Relaxed structures: Fm-3m LaBi(100) on Pnma SrGd2O4(001)

3 cells of LaBi(100) on 2 of SrGd2O4(001), with [001] along [010]; the film is strained by +4.1% and +1.1% in the plane and −0.5% along its normal. The learned potential PET-MAD placed the film on the substrate, for up to three pairs of terminations. DFT then relaxed up to 6 Å on each side of the interface, with the rest of the substrate held and the rest of the film rigid, and the same atoms of each slab alone.

The interface (12 Bi, 32 Gd, 12 La, 64 O and 16 Sr atoms), relaxed in r2SCAN+rVV10:
136
Lattice="-6.9009 0 0 -3.4505 -10.0542 0 0 0 48" pbc="T T F"
O -6.037 -4.756 6.637
O -2.586 -4.756 6.637
O -7.763 -7.879 7.265
O -4.312 -7.879 7.265
Sr -6.038 -2.558 7.396
Sr -2.587 -2.558 7.396
Gd -7.763 -5.678 7.562
Gd -4.312 -5.678 7.562
Gd -9.488 -9.071 7.762
Gd -6.038 -9.071 7.762
O -4.313 -0.697 7.858
O -0.863 -0.697 7.858
O -7.763 -3.575 8.88
O -4.313 -3.575 8.88
O -6.039 -6.241 9.246
O -2.589 -6.241 9.246
O -9.489 -9.345 9.897
O -6.038 -9.345 9.897
Gd -6.038 -4.276 10.328
Gd -2.588 -4.276 10.328
Gd -4.313 -0.832 10.283
Gd -0.862 -0.832 10.283
Sr -7.764 -7.463 10.663
Sr -4.314 -7.463 10.663
O -6.038 -2.099 11.09
O -2.588 -2.099 11.09
O -7.763 -4.92 11.528
O -4.313 -4.92 11.528
O -7.763 -9.947 12.325
O -4.313 -9.947 12.325
O -6.038 -7.181 12.771
O -2.588 -7.181 12.771
Sr -4.313 -2.513 13.132
Sr -0.863 -2.513 13.132
Gd -9.489 -9.307 13.574
Gd -6.038 -9.307 13.574
Gd -7.763 -5.859 13.596
Gd -4.313 -5.859 13.596
O -6.038 -4.299 13.971
O -2.588 -4.299 13.971
O -6.038 -1.311 14.706
O -2.588 -1.311 14.706
O -7.763 -8.743 15.138
O -4.313 -8.743 15.138
O -7.763 -5.755 15.873
O -4.313 -5.755 15.873
Gd -6.038 -4.195 16.248
Gd -2.588 -4.195 16.248
Gd -4.313 -0.748 16.27
Gd -0.863 -0.748 16.27
Sr -6.038 -7.541 16.712
Sr -2.588 -7.541 16.712
O -7.763 -2.873 17.073
O -4.313 -2.873 17.073
O -6.038 -0.107 17.518
O -2.588 -0.107 17.518
O -6.038 -5.135 18.316
O -2.588 -5.135 18.316
O -7.763 -7.9 18.761
O -4.313 -7.9 18.761
Sr -6.038 -2.514 19.122
Sr -2.588 -2.514 19.122
Gd -9.489 -9.222 19.586
Gd -6.038 -9.222 19.586
Gd -7.763 -5.775 19.564
Gd -4.313 -5.775 19.564
O -4.313 -0.728 19.961
O -0.863 -0.728 19.961
O -7.763 -3.716 20.696
O -4.313 -3.716 20.696
O -6.038 -6.338 21.128
O -2.588 -6.338 21.128
O -9.489 -9.326 21.863
O -6.038 -9.326 21.863
Gd -4.313 -0.832 22.238
Gd -0.863 -0.832 22.238
Gd -6.038 -4.28 22.26
Gd -2.588 -4.28 22.26
Sr -7.763 -7.54 22.702
Sr -4.313 -7.54 22.702
O -6.038 -2.154 23.063
O -2.588 -2.154 23.063
O -7.763 -4.92 23.509
O -4.313 -4.92 23.509
O -4.313 -9.845 24.202
O -7.764 -9.957 24.294
O -6.002 -7.13 24.713
O -2.625 -7.13 24.713
Sr -0.863 -2.484 25.132
Sr -4.314 -2.569 25.201
Gd -9.51 -9.276 25.461
Gd -6.018 -9.276 25.461
Gd -7.764 -5.88 25.569
Gd -4.314 -5.845 25.583
O -6.065 -4.332 25.994
O -2.562 -4.332 25.994
O -6.223 -1.165 26.632
O -2.404 -1.165 26.633
O -7.764 -8.631 26.92
O -4.314 -8.627 27.09
O -7.764 -5.734 27.839
O -4.314 -2.937 27.791
Gd -4.314 -0.765 27.954
O -4.314 -5.763 28.147
Gd -6.031 -4.158 28.241
Gd -2.597 -4.159 28.241
Gd -0.863 -0.591 28.344
Sr -9.443 -7.591 28.528
Sr -6.085 -7.591 28.528
O -7.765 -2.821 29.087
O -9.205 -9.88 29.316
O -6.324 -9.88 29.317
La -7.765 -9.701 31.246
Bi -7.765 -6.18 31.337
Bi -4.317 -2.98 31.354
La -7.768 -2.802 31.474
Bi -4.314 -9.343 31.647
La -4.316 -6.174 31.8
Bi -7.768 -9.575 34.806
La -4.318 -9.591 34.832
La -7.768 -6.248 34.806
Bi -7.766 -2.886 34.82
La -4.316 -2.813 34.785
Bi -4.318 -6.189 34.927
Bi -4.321 -9.563 38.085
Bi -7.772 -6.212 38.085
Bi -4.321 -2.86 38.085
La -7.763 -9.563 38.162
La -4.313 -6.212 38.162
La -7.763 -2.861 38.162
La -4.32 -9.559 41.27
La -7.771 -6.208 41.27
La -4.32 -2.856 41.27
Bi -7.767 -9.56 41.427
Bi -4.316 -6.209 41.427
Bi -7.767 -2.857 41.427

The strained slab of Fm-3m LaBi(100) alone (12 Bi and 12 La atoms), relaxed in r2SCAN+rVV10:
24
Lattice="-6.9009 0 0 -3.4505 -10.0542 0 0 0 23.04" pbc="T T F"
Bi -4.322 -9.578 6.543
Bi -7.772 -6.227 6.543
Bi -4.322 -2.876 6.543
La -7.772 -9.579 6.706
La -4.322 -6.227 6.706
La -7.772 -2.876 6.706
Bi -7.771 -9.582 9.921
La -4.32 -9.582 9.853
La -7.771 -6.23 9.853
Bi -4.321 -6.23 9.921
Bi -7.771 -2.879 9.921
La -4.32 -2.879 9.853
Bi -4.323 -9.586 13.145
Bi -7.774 -6.235 13.145
Bi -4.323 -2.884 13.145
La -7.766 -9.587 13.222
La -4.315 -6.235 13.222
La -7.766 -2.884 13.222
La -4.323 -9.583 16.33
La -7.773 -6.231 16.33
La -4.323 -2.88 16.33
Bi -7.769 -9.584 16.487
Bi -4.319 -6.232 16.487
Bi -7.769 -2.881 16.487
